Relaxed surfaces of P2LiCu5S8 (Pm)

Miller indices refer to the conventional cell with roughly a = 6.0 Å, b = 7.4 Å, c = 6.3 Å, beta = 90.1°. A slab's termination, or an adsorbate's site, needn't be the most stable one. Unless it was free, the lattice is the bulk crystal's, which may come from another functional.

A (011) slab (15 Cu, 3 Li, 6 P and 24 S atoms), relaxed in r2SCAN with the first 16 atoms held:
48
Lattice="6.0518 0 0 -0.0255 9.6764 0 0 0 27.5117" pbc="T T F"
Li 3.011 3.463 11.846
S 0.596 3.52 11.914
Cu 5.997 1.341 12.203
S 3.73 1.175 12.259
Cu 2.928 6.814 12.863
S 0.672 6.733 13.01
P 6.003 4.793 13.408
S 3.941 4.883 13.514
S 0.938 0.531 14.086
P 3.03 0.54 14.096
S 3.705 8.301 14.43
Cu 5.972 8.22 14.585
Cu 2.928 3.931 15.317
S 0.672 4.089 15.26
S 3.737 1.812 15.591
Cu 6.019 1.876 15.666
S 0.503 9.25 7.027
Li 2.848 8.878 7.267
S 3.736 6.701 7.454
Cu 5.814 7.349 7.922
S 0.654 2.655 8.224
P 6.043 0.749 8.613
S 3.939 0.787 8.625
Cu 2.781 2.641 8.742
S 0.951 6.099 9.288
P 3.045 6.187 9.305
S 3.79 4.301 9.74
Cu -0.009 4.114 9.821
S 0.67 0.008 10.476
Cu 2.909 9.612 10.485
S 3.714 7.471 10.813
Cu 6.005 7.459 10.856
Li 2.989 7.512 16.617
S 0.55 7.496 16.666
S 3.677 5.191 17.079
Cu 5.956 5.301 17.109
S 0.751 1.043 17.678
Cu 3.01 1.234 17.658
P 6.01 8.819 18.15
S 3.943 8.961 18.302
Cu 5.773 2.669 18.713
P 3.021 4.527 18.944
S 0.898 4.504 19.034
S 3.66 2.621 19.345
Cu 2.791 7.648 19.648
Cu 5.778 6.218 19.821
S 0.684 8.238 19.993
S 3.689 5.773 20.454

A (001) slab (10 Cu, 2 Li, 4 P and 16 S atoms), relaxed in r2SCAN with the first 16 atoms held:
32
Lattice="6.0518 0 0 0 7.3683 0 0 0 24.5862" pbc="T T F"
S 3.763 3.684 10.02
Cu 6.045 3.684 10.118
P 6.029 0 10.29
S 3.967 0 10.429
S 0.697 1.736 11.244
Cu 2.953 1.893 11.185
Cu 2.953 5.475 11.185
S 0.697 5.633 11.244
S 3.73 2.009 13.342
S 3.73 5.359 13.342
Cu 5.997 1.847 13.407
Cu 5.997 5.521 13.407
S 0.938 3.684 14.316
P 3.03 3.684 14.33
Li 3.011 0 14.511
S 0.596 0 14.6
S 3.695 2.018 7.009
S 3.695 5.35 7.009
Cu 5.769 1.894 7.709
Cu 5.769 5.474 7.709
S 0.963 3.684 7.97
P 3.075 3.684 8.017
Li 3.105 0 8.206
S 0.672 0 8.343
S 3.794 3.684 16.281
Cu 0.033 3.684 16.429
P 6.045 0 16.6
S 3.96 0 16.842
Cu 2.765 1.836 16.96
Cu 2.765 5.532 16.96
S 0.656 1.722 17.559
S 0.656 5.646 17.559

A (012) slab (20 Cu, 4 Li, 8 P and 32 S atoms), relaxed in r2SCAN with the first 24 atoms held:
64
Lattice="6.0518 0 0 -0.0255 16.0158 0 0 0 26.5415" pbc="T T F"
S 3.73 10.263 11.271
Cu 5.997 10.139 11.395
S 0.938 12.185 11.511
P 3.03 12.191 11.524
P 6.029 0.439 12.135
Cu 2.953 2.531 12.218
S 3.967 0.494 12.264
S 0.697 2.41 12.333
S 3.73 6.565 12.845
Cu 5.997 6.74 12.841
Li 3.011 8.872 13.133
S 0.596 8.907 13.215
S 3.737 12.96 13.33
Cu 6.019 12.998 13.42
Cu 2.928 15.064 13.7
S 0.672 15.232 13.693
S 3.73 3.483 14.157
Cu 5.997 3.359 14.28
S 0.938 5.406 14.397
P 3.03 5.411 14.41
P 6.003 9.675 15.021
S 3.941 9.73 15.149
Cu 2.928 11.767 15.103
S 0.672 11.646 15.219
S 3.75 3.975 6.99
S 0.505 6.621 7.363
Li 2.831 6.083 7.507
Cu 5.803 4.549 7.607
S 3.689 0.943 8.34
S 0.955 2.898 8.436
P 3.071 2.872 8.573
Cu 5.767 1.191 9.028
P 6.01 7.227 9.234
S 3.906 7.219 9.262
S 0.595 9.167 9.448
Cu 2.731 8.965 9.837
S 3.667 13.285 9.915
Li 3.066 15.604 10.244
S 0.638 15.691 10.342
S 3.719 3.702 10.406
Cu 6.017 3.687 10.391
Cu 5.741 13.692 10.503
Cu 2.916 5.841 10.792
S 0.644 5.936 10.779
S 3.654 15.788 15.756
Cu 5.939 15.921 15.812
S 0.547 2.138 16.113
Li 3.02 2.13 16.104
Cu 2.732 8.155 16.114
S 3.786 6.198 16.197
Cu 0.02 6.305 16.303
S 0.629 8.528 16.617
Cu 5.722 12.899 16.695
S 3.586 12.643 17.14
P 2.987 14.59 17.336
S 0.863 14.591 17.428
Cu 2.769 4.773 17.566
P 6.037 3.024 17.926
S 0.648 4.976 18.106
S 3.951 3.066 18.232
Cu 5.751 16.012 18.698
Cu 2.796 1.335 18.972
S 3.676 15.325 19.144
S 0.702 1.855 19.481

A (023) slab (30 Cu, 6 Li, 12 P and 48 S atoms), relaxed in r2SCAN with the first 48 atoms held:
96
Lattice="6.0518 0 0 -0.051 25.4163 0 0 0 26.7769" pbc="T T F"
Cu 5.997 10.107 10.702
P 6.003 16.466 10.721
S 0.672 18.446 10.694
S 3.705 22.633 10.73
Cu 5.972 22.806 10.707
S 3.941 16.534 10.842
S 0.571 25.001 10.832
Li 2.986 24.957 10.755
S 3.737 13.129 12.305
Cu 2.953 2.641 12.383
Cu 6.019 13.177 12.39
Cu 2.928 15.261 12.433
S 0.672 15.427 12.407
S 3.705 19.72 12.384
S 0.912 21.657 12.404
P 3.004 21.664 12.416
P 6.029 0.553 12.539
S 0.697 2.534 12.512
S 3.73 6.721 12.549
Cu 5.997 6.894 12.525
Cu 5.972 19.611 12.52
Li 3.011 9.045 12.573
S 3.967 0.622 12.66
S 0.596 9.089 12.651
S 3.712 22.633 14.123
S 3.73 3.807 14.202
S 0.938 5.745 14.222
P 3.03 5.751 14.234
Cu 2.928 12.145 14.202
Cu 5.994 22.681 14.208
S 0.646 24.931 14.225
Cu 5.997 3.698 14.339
S 0.672 12.038 14.331
Cu 5.972 16.398 14.343
Cu 2.902 24.765 14.252
P 6.003 10.057 14.357
S 3.705 16.225 14.367
Li 2.986 18.549 14.392
S 3.941 10.126 14.479
S 0.571 18.593 14.469
S 3.737 6.72 15.941
Cu 6.019 6.769 16.026
S 0.672 9.019 16.044
S 3.705 13.311 16.02
S 0.912 15.249 16.041
Cu 2.902 21.649 16.02
Cu 2.928 8.853 16.07
P 3.004 15.255 16.053
S 3.742 3.511 7.022
S 0.515 6.165 7.098
Li 2.844 5.666 7.309
Cu 5.798 4.138 7.567
S 0.947 2.593 8.579
S 3.679 0.643 8.704
P 3.063 2.586 8.717
S 3.921 6.994 8.923
P 6.025 6.978 8.892
S 0.632 8.923 8.892
S 3.709 13.07 8.862
S 0.49 15.625 8.942
Li 2.846 15.25 9.184
Cu 5.757 0.968 9.364
Cu 2.764 8.796 9.356
Cu 5.794 13.587 9.438
Cu 6.015 3.591 10.439
S 3.717 3.608 10.451
Cu 2.923 5.777 10.582
S 0.652 5.866 10.57
S 3.763 10.254 10.638
S 0.938 12.128 10.567
P 3.032 12.19 10.574
Cu 2.773 18.33 11.042
Cu 5.815 13.47 15.642
S 0.675 21.53 16.06
S 3.683 0.298 16.212
P 5.977 19.571 16.174
Cu 5.969 0.427 16.263
S 0.538 2.682 16.303
Li 3.011 2.671 16.289
S 3.912 19.658 16.33
Cu 5.775 16.689 17.27
Cu 2.746 18.133 17.421
Cu 5.721 22.943 17.388
Cu 2.747 5.441 17.458
S 3.677 16.143 17.794
S 0.645 18.646 17.878
S 3.595 22.746 17.93
P 2.977 24.697 17.914
P 6.023 3.752 18.013
S 0.628 5.711 17.975
S 0.852 24.688 18.007
S 3.938 3.826 18.311
Cu 5.791 0.821 19.103
Cu 2.78 2.192 19.242
S 3.711 0.21 19.631
S 0.688 2.764 19.689
